Relaxed structures from a DFT study of SiCl3N(CH3)2 adsorbed on Si-terminated PtSi(011) (axes b < a < c)

They can include metastable forms and reference structures, such as a clean host or a free molecule. Learned potentials proposed many of the starting structures, and made any amorphous part.

A slab (C2Cl3H6NPt48Si49), relaxed in rev-vdW-DF2 with the first 48 atoms held:
109
Lattice="13.2958 0 0 -5.9615 11.8844 0 0 0 27.5" pbc="T T F"
Si 6.135 1.099 6
Si 12.101 1.52 6
Si 1.321 4.07 6
Si 7.286 4.491 6
Si -3.494 7.041 6
Si 2.472 7.462 6
Si 4.988 10.012 6
Si -2.342 10.433 6
Pt 3.877 0.831 6.859
Pt 8.06 2.352 6.859
Pt -0.938 3.802 6.859
Pt 3.245 5.323 6.859
Pt 7.544 6.773 6.859
Pt -1.569 8.294 6.859
Pt 2.729 9.744 6.859
Pt 6.912 11.265 6.859
Pt 10.164 0.376 7.21
Pt 1.167 1.826 7.21
Pt 5.35 3.347 7.21
Pt 9.648 4.797 7.21
Pt 0.535 6.318 7.21
Pt 4.834 7.768 7.21
Pt -4.279 9.289 7.21
Pt 0.019 10.739 7.21
Si 7.906 0.108 8.069
Si 10.422 2.658 8.069
Si 3.091 3.079 8.069
Si 5.607 5.629 8.069
Si -1.723 6.051 8.069
Si 0.793 8.601 8.069
Si 6.758 9.022 8.069
Si -4.021 11.572 8.069
Si 4.608 0.151 9.099
Si 7.124 2.701 9.099
Si -0.206 3.122 9.099
Si 2.31 5.672 9.099
Si 8.275 6.093 9.099
Si -2.505 8.643 9.099
Si 3.461 9.065 9.099
Si 5.977 11.615 9.099
Pt 0.567 0.984 9.958
Pt 4.866 2.433 9.958
Pt 9.049 3.955 9.958
Pt 0.051 5.405 9.958
Pt 4.234 6.926 9.958
Pt 8.533 8.376 9.958
Pt -0.58 9.897 9.958
Pt 3.719 11.347 9.958
Pt 6.95 0.473 10.265
Pt 11.168 1.97 10.266
Pt 2.134 3.441 10.274
Pt 6.36 4.939 10.258
Pt -2.678 6.419 10.265
Pt 1.543 7.915 10.268
Pt 5.805 9.389 10.263
Pt -3.262 10.877 10.274
Si 2.87 1.297 11.104
Si 8.937 1.641 11.125
Si -1.977 4.277 11.127
Si 4.128 4.615 11.116
Si 6.516 7.242 11.111
Si -0.689 7.583 11.129
Si 1.691 10.217 11.123
Si 7.797 10.551 11.099
Si -0.477 1.243 12.268
Si 5.541 1.652 12.282
Si 8.057 4.197 12.291
Si 0.704 4.619 12.286
Si 3.217 7.17 12.285
Si 9.194 7.601 12.297
Si -1.595 10.145 12.288
Si 4.365 10.571 12.284
Pt 1.519 2.406 13.042
Pt 5.725 3.967 13.03
Pt 0.895 6.929 13.046
Pt 5.192 8.385 13.021
Pt 10.529 0.982 13.07
Pt 10.025 5.413 13.053
Pt -3.918 9.906 13.1
Pt 0.386 11.35 13.051
Pt 3.588 0.449 13.214
Pt 7.837 1.903 13.209
Pt -1.25 3.407 13.218
Pt 3.005 4.868 13.189
Pt 7.232 6.368 13.192
Pt -1.803 7.86 13.212
Pt 2.418 9.344 13.202
Pt 6.692 10.823 13.195
Si 1.31 0.177 14.079
Si 3.846 2.75 14.143
Si 7.441 8.636 14.133
Si 9.764 3.157 14.188
Si -1.004 5.705 14.175
Si 4.953 6.12 14.173
Si 0.138 9.095 14.179
Si 2.651 11.629 14.185
H 12.212 0.551 15.843
H 0.431 2.437 15.815
N 1.017 0.42 16.151
H 2.138 2.249 16.299
H 6.823 10.796 16.255
C 1.116 1.889 16.477
C 6.946 11.863 16.474
Cl 4.094 0.12 16.814
Cl -3.956 9.399 16.915
Si -3.755 11.391 17.189
H 12.696 0.178 17.535
H 0.833 2.051 17.527
Cl -4.222 11.827 19.136

A slab (C2Cl3H6NPt48Si49), relaxed in rev-vdW-DF2 with the first 48 atoms held:
109
Lattice="13.2958 0 0 -5.9615 11.8844 0 0 0 27.5" pbc="T T F"
Si 6.135 1.099 6
Si 12.101 1.52 6
Si 1.321 4.07 6
Si 7.286 4.491 6
Si -3.494 7.041 6
Si 2.472 7.462 6
Si 4.988 10.012 6
Si -2.342 10.433 6
Pt 3.877 0.831 6.859
Pt 8.06 2.352 6.859
Pt -0.938 3.802 6.859
Pt 3.245 5.323 6.859
Pt 7.544 6.773 6.859
Pt -1.569 8.294 6.859
Pt 2.729 9.744 6.859
Pt 6.912 11.265 6.859
Pt 10.164 0.376 7.21
Pt 1.167 1.826 7.21
Pt 5.35 3.347 7.21
Pt 9.648 4.797 7.21
Pt 0.535 6.318 7.21
Pt 4.834 7.768 7.21
Pt -4.279 9.289 7.21
Pt 0.019 10.739 7.21
Si 7.906 0.108 8.069
Si 10.422 2.658 8.069
Si 3.091 3.079 8.069
Si 5.607 5.629 8.069
Si -1.723 6.051 8.069
Si 0.793 8.601 8.069
Si 6.758 9.022 8.069
Si -4.021 11.572 8.069
Si 4.608 0.151 9.099
Si 7.124 2.701 9.099
Si -0.206 3.122 9.099
Si 2.31 5.672 9.099
Si 8.275 6.093 9.099
Si -2.505 8.643 9.099
Si 3.461 9.065 9.099
Si 5.977 11.615 9.099
Pt 0.567 0.984 9.958
Pt 4.866 2.433 9.958
Pt 9.049 3.955 9.958
Pt 0.051 5.405 9.958
Pt 4.234 6.926 9.958
Pt 8.533 8.376 9.958
Pt -0.58 9.897 9.958
Pt 3.719 11.347 9.958
Pt 6.944 0.476 10.273
Pt 11.174 1.964 10.274
Pt 2.142 3.443 10.268
Pt 6.362 4.939 10.265
Pt -2.678 6.414 10.258
Pt 1.548 7.913 10.263
Pt 5.809 9.38 10.266
Pt -3.264 10.884 10.265
Si 2.846 1.298 11.129
Si 8.928 1.661 11.104
Si -1.967 4.273 11.116
Si 4.134 4.606 11.123
Si 6.515 7.238 11.125
Si -0.689 7.586 11.111
Si 1.694 10.215 11.098
Si 7.803 10.55 11.127
Si -0.429 1.214 12.286
Si 5.541 1.637 12.287
Si 8.047 4.207 12.282
Si 0.724 4.604 12.285
Si 3.251 7.155 12.284
Si 9.193 7.597 12.291
Si -1.57 10.139 12.296
Si 4.417 10.529 12.268
Pt 10.523 0.949 13.045
Pt 1.551 2.421 13.045
Pt 10.033 5.409 13.031
Pt 0.925 6.915 13.02
Pt 5.73 3.948 13.051
Pt 5.211 8.365 13.07
Pt -3.899 9.901 13.052
Pt 0.407 11.337 13.098
Pt 3.592 0.426 13.211
Pt 7.847 1.921 13.213
Pt -1.238 3.382 13.188
Pt 3.026 4.864 13.202
Pt 7.242 6.372 13.209
Pt -1.793 7.833 13.191
Pt 2.432 9.348 13.194
Pt 6.698 10.809 13.218
Si 9.788 3.183 14.143
Si 0.14 9.037 14.133
Si 2.661 11.648 14.079
Si 1.308 0.175 14.175
Si 3.826 2.715 14.178
Si -0.992 5.685 14.173
Si 4.965 6.098 14.185
Si 7.498 8.657 14.188
H 4.023 9.651 15.85
H 5.069 11.835 15.826
N 2.995 11.489 16.152
H 10.116 1.409 16.295
H 2.297 9.459 16.262
C 10.235 0.333 16.481
C 3.206 10.032 16.479
Cl 7.336 2.243 16.809
Cl -0.052 11.108 16.904
Si 7.61 0.277 17.186
H 10.497 0.156 17.534
H 3.477 9.93 17.541
Cl 8.199 0.051 19.135

A slab (C2Cl3H6NPt48Si49), relaxed in rev-vdW-DF2 with the first 48 atoms held:
109
Lattice="13.2958 0 0 -5.9615 11.8844 0 0 0 27.5" pbc="T T F"
Si 6.135 1.099 6
Si 12.101 1.52 6
Si 1.321 4.07 6
Si 7.286 4.491 6
Si -3.494 7.041 6
Si 2.472 7.462 6
Si 4.988 10.012 6
Si -2.342 10.433 6
Pt 3.877 0.831 6.859
Pt 8.06 2.352 6.859
Pt -0.938 3.802 6.859
Pt 3.245 5.323 6.859
Pt 7.544 6.773 6.859
Pt -1.569 8.294 6.859
Pt 2.729 9.744 6.859
Pt 6.912 11.265 6.859
Pt 10.164 0.376 7.21
Pt 1.167 1.826 7.21
Pt 5.35 3.347 7.21
Pt 9.648 4.797 7.21
Pt 0.535 6.318 7.21
Pt 4.834 7.768 7.21
Pt -4.279 9.289 7.21
Pt 0.019 10.739 7.21
Si 7.906 0.108 8.069
Si 10.422 2.658 8.069
Si 3.091 3.079 8.069
Si 5.607 5.629 8.069
Si -1.723 6.051 8.069
Si 0.793 8.601 8.069
Si 6.758 9.022 8.069
Si -4.021 11.572 8.069
Si 4.608 0.151 9.099
Si 7.124 2.701 9.099
Si -0.206 3.122 9.099
Si 2.31 5.672 9.099
Si 8.275 6.093 9.099
Si -2.505 8.643 9.099
Si 3.461 9.065 9.099
Si 5.977 11.615 9.099
Pt 0.567 0.984 9.958
Pt 4.866 2.433 9.958
Pt 9.049 3.955 9.958
Pt 0.051 5.405 9.958
Pt 4.234 6.926 9.958
Pt 8.533 8.376 9.958
Pt -0.58 9.897 9.958
Pt 3.719 11.347 9.958
Pt 6.952 0.471 10.257
Pt 11.179 1.972 10.265
Pt 2.139 3.439 10.257
Pt 6.365 4.941 10.265
Pt -2.681 6.415 10.271
Pt 1.544 7.905 10.286
Pt 5.807 9.386 10.267
Pt -3.268 10.881 10.266
Si 2.845 1.298 11.119
Si 8.94 1.645 11.11
Si -1.968 4.27 11.114
Si 4.133 4.609 11.116
Si 6.51 7.242 11.126
Si -0.695 7.595 11.111
Si 1.701 10.215 11.116
Si 7.796 10.553 11.122
Si -0.428 1.226 12.288
Si 5.524 1.656 12.286
Si 8.054 4.196 12.294
Si 0.739 4.603 12.281
Si 3.226 7.163 12.293
Si 9.201 7.586 12.28
Si -1.588 10.147 12.274
Si 4.388 10.553 12.285
Pt 10.547 0.982 13.024
Pt 1.545 2.427 13.046
Pt 5.214 8.369 13.042
Pt 0.402 11.354 13.025
Pt 5.725 3.96 13.051
Pt 10.025 5.402 13.076
Pt 0.889 6.897 13.112
Pt -3.907 9.894 13.052
Pt 3.572 0.427 13.202
Pt 7.829 1.893 13.186
Pt -1.239 3.42 13.229
Pt 3.032 4.871 13.196
Pt 7.253 6.371 13.207
Pt -1.796 7.866 13.207
Pt 2.432 9.33 13.192
Pt 6.687 10.815 13.2
Si 9.754 3.102 14.149
Si -1.031 5.711 14.115
Si 0.151 9.135 14.12
Si 1.296 0.16 14.173
Si 3.828 2.71 14.167
Si 4.974 6.123 14.17
Si 7.485 8.662 14.174
Si 2.673 11.636 14.174
H 10.088 6.063 16.074
H -1.552 7.797 16.213
N -1.119 5.723 16.253
H 10.522 4.362 16.392
H 0.183 7.417 16.416
Cl -0.39 2.674 16.604
Cl 1.912 5.129 16.622
C -2.535 5.404 16.642
C -0.834 7.127 16.707
Si 0.022 4.59 17.094
H -2.666 5.572 17.721
H -0.952 7.197 17.798
Cl -0.262 4.816 19.111

A slab (C2Cl3H6NPt48Si49), relaxed in rev-vdW-DF2 with the first 48 atoms held:
109
Lattice="13.2958 0 0 -5.9615 11.8844 0 0 0 27.5" pbc="T T F"
Si 6.135 1.099 6
Si 12.101 1.52 6
Si 1.321 4.07 6
Si 7.286 4.491 6
Si -3.494 7.041 6
Si 2.472 7.462 6
Si 4.988 10.012 6
Si -2.342 10.433 6
Pt 3.877 0.831 6.859
Pt 8.06 2.352 6.859
Pt -0.938 3.802 6.859
Pt 3.245 5.323 6.859
Pt 7.544 6.773 6.859
Pt -1.569 8.294 6.859
Pt 2.729 9.744 6.859
Pt 6.912 11.265 6.859
Pt 10.164 0.376 7.21
Pt 1.167 1.826 7.21
Pt 5.35 3.347 7.21
Pt 9.648 4.797 7.21
Pt 0.535 6.318 7.21
Pt 4.834 7.768 7.21
Pt -4.279 9.289 7.21
Pt 0.019 10.739 7.21
Si 7.906 0.108 8.069
Si 10.422 2.658 8.069
Si 3.091 3.079 8.069
Si 5.607 5.629 8.069
Si -1.723 6.051 8.069
Si 0.793 8.601 8.069
Si 6.758 9.022 8.069
Si -4.021 11.572 8.069
Si 4.608 0.151 9.099
Si 7.124 2.701 9.099
Si -0.206 3.122 9.099
Si 2.31 5.672 9.099
Si 8.275 6.093 9.099
Si -2.505 8.643 9.099
Si 3.461 9.065 9.099
Si 5.977 11.615 9.099
Pt 0.567 0.984 9.958
Pt 4.866 2.433 9.958
Pt 9.049 3.955 9.958
Pt 0.051 5.405 9.958
Pt 4.234 6.926 9.958
Pt 8.533 8.376 9.958
Pt -0.58 9.897 9.958
Pt 3.719 11.347 9.958
Pt 6.95 0.473 10.265
Pt 11.168 1.97 10.266
Pt 2.134 3.441 10.274
Pt 6.36 4.939 10.258
Pt -2.678 6.419 10.265
Pt 1.543 7.915 10.268
Pt 5.805 9.389 10.263
Pt -3.262 10.876 10.273
Si 2.87 1.297 11.104
Si 8.937 1.641 11.125
Si -1.977 4.277 11.127
Si 4.128 4.615 11.116
Si 6.516 7.242 11.111
Si -0.689 7.583 11.129
Si 1.691 10.217 11.123
Si 7.797 10.551 11.098
Si -0.477 1.242 12.268
Si 5.54 1.651 12.282
Si 8.057 4.197 12.291
Si 0.704 4.618 12.286
Si 3.217 7.169 12.285
Si 9.193 7.6 12.297
Si -1.595 10.144 12.287
Si 4.365 10.571 12.284
Pt 1.518 2.405 13.044
Pt 5.725 3.966 13.031
Pt 0.895 6.929 13.046
Pt 5.193 8.385 13.021
Pt 10.529 0.981 13.07
Pt 10.025 5.412 13.052
Pt -3.918 9.905 13.098
Pt 0.386 11.349 13.051
Pt 3.588 0.448 13.213
Pt 7.836 1.903 13.209
Pt -1.25 3.406 13.218
Pt 3.005 4.867 13.188
Pt 7.232 6.367 13.191
Pt -1.803 7.859 13.212
Pt 2.418 9.343 13.202
Pt 6.692 10.822 13.195
Si 1.311 0.175 14.08
Si 3.845 2.749 14.143
Si 7.441 8.635 14.133
Si 9.764 3.156 14.188
Si -1.004 5.704 14.175
Si 4.953 6.119 14.173
Si 0.138 9.094 14.178
Si 2.651 11.629 14.185
H 0.411 2.419 15.825
H 12.214 0.513 15.851
N 1.021 0.408 16.152
H 2.123 2.248 16.295
H 6.846 10.765 16.261
C 1.106 1.877 16.48
C 6.956 11.834 16.48
Cl 4.104 0.131 16.807
Cl -3.925 9.394 16.906
Si -3.738 11.386 17.186
H 12.707 0.147 17.541
H 0.83 2.033 17.533
Cl -4.202 11.815 19.135

A slab (C2Cl3H6NPt48Si49), relaxed in rev-vdW-DF2 with the first 48 atoms held:
109
Lattice="13.2958 0 0 -5.9615 11.8844 0 0 0 27.5" pbc="T T F"
Si 6.135 1.099 6
Si 12.101 1.52 6
Si 1.321 4.07 6
Si 7.286 4.491 6
Si -3.494 7.041 6
Si 2.472 7.462 6
Si 4.988 10.012 6
Si -2.342 10.433 6
Pt 3.877 0.831 6.859
Pt 8.06 2.352 6.859
Pt -0.938 3.802 6.859
Pt 3.245 5.323 6.859
Pt 7.544 6.773 6.859
Pt -1.569 8.294 6.859
Pt 2.729 9.744 6.859
Pt 6.912 11.265 6.859
Pt 10.164 0.376 7.21
Pt 1.167 1.826 7.21
Pt 5.35 3.347 7.21
Pt 9.648 4.797 7.21
Pt 0.535 6.318 7.21
Pt 4.834 7.768 7.21
Pt -4.279 9.289 7.21
Pt 0.019 10.739 7.21
Si 7.906 0.108 8.069
Si 10.422 2.658 8.069
Si 3.091 3.079 8.069
Si 5.607 5.629 8.069
Si -1.723 6.051 8.069
Si 0.793 8.601 8.069
Si 6.758 9.022 8.069
Si -4.021 11.572 8.069
Si 4.608 0.151 9.099
Si 7.124 2.701 9.099
Si -0.206 3.122 9.099
Si 2.31 5.672 9.099
Si 8.275 6.093 9.099
Si -2.505 8.643 9.099
Si 3.461 9.065 9.099
Si 5.977 11.615 9.099
Pt 0.567 0.984 9.958
Pt 4.866 2.433 9.958
Pt 9.049 3.955 9.958
Pt 0.051 5.405 9.958
Pt 4.234 6.926 9.958
Pt 8.533 8.376 9.958
Pt -0.58 9.897 9.958
Pt 3.719 11.347 9.958
Pt 6.952 0.471 10.257
Pt 11.179 1.972 10.265
Pt 2.139 3.439 10.258
Pt 6.365 4.942 10.265
Pt -2.681 6.416 10.271
Pt 1.544 7.905 10.287
Pt 5.807 9.386 10.267
Pt -3.269 10.88 10.266
Si 2.846 1.298 11.119
Si 8.94 1.645 11.11
Si -1.968 4.27 11.113
Si 4.133 4.609 11.115
Si 6.51 7.243 11.126
Si -0.695 7.595 11.112
Si 1.701 10.215 11.116
Si 7.797 10.553 11.123
Si -0.428 1.225 12.288
Si 5.524 1.655 12.284
Si 8.054 4.197 12.294
Si 0.74 4.603 12.281
Si 3.226 7.164 12.293
Si 9.202 7.586 12.281
Si -1.588 10.146 12.274
Si 4.388 10.554 12.285
Pt 10.546 0.983 13.024
Pt 1.544 2.426 13.046
Pt 5.725 3.96 13.05
Pt 5.214 8.369 13.043
Pt 0.402 11.354 13.025
Pt 10.026 5.401 13.073
Pt 0.89 6.895 13.113
Pt -3.906 9.894 13.052
Pt 3.573 0.427 13.201
Pt 7.829 1.894 13.186
Pt -1.24 3.419 13.226
Pt 3.033 4.871 13.197
Pt 7.253 6.371 13.207
Pt -1.795 7.865 13.209
Pt 2.431 9.331 13.193
Pt 6.687 10.815 13.201
Si -1.03 5.708 14.114
Si 0.15 9.136 14.12
Si 1.296 0.161 14.173
Si 3.83 2.708 14.164
Si 9.752 3.106 14.152
Si 4.973 6.123 14.171
Si 7.485 8.662 14.174
Si 2.673 11.637 14.174
H 10.118 6.186 16.071
N -1.116 5.713 16.25
H -1.423 7.808 16.23
H 10.442 4.459 16.382
H 0.289 7.323 16.398
Cl -0.569 2.62 16.602
Cl 1.872 4.935 16.622
C -2.55 5.484 16.637
C -0.738 7.094 16.707
Si -0.048 4.51 17.089
H -2.67 5.655 17.716
H -0.833 7.166 17.8
Cl -0.324 4.748 19.107
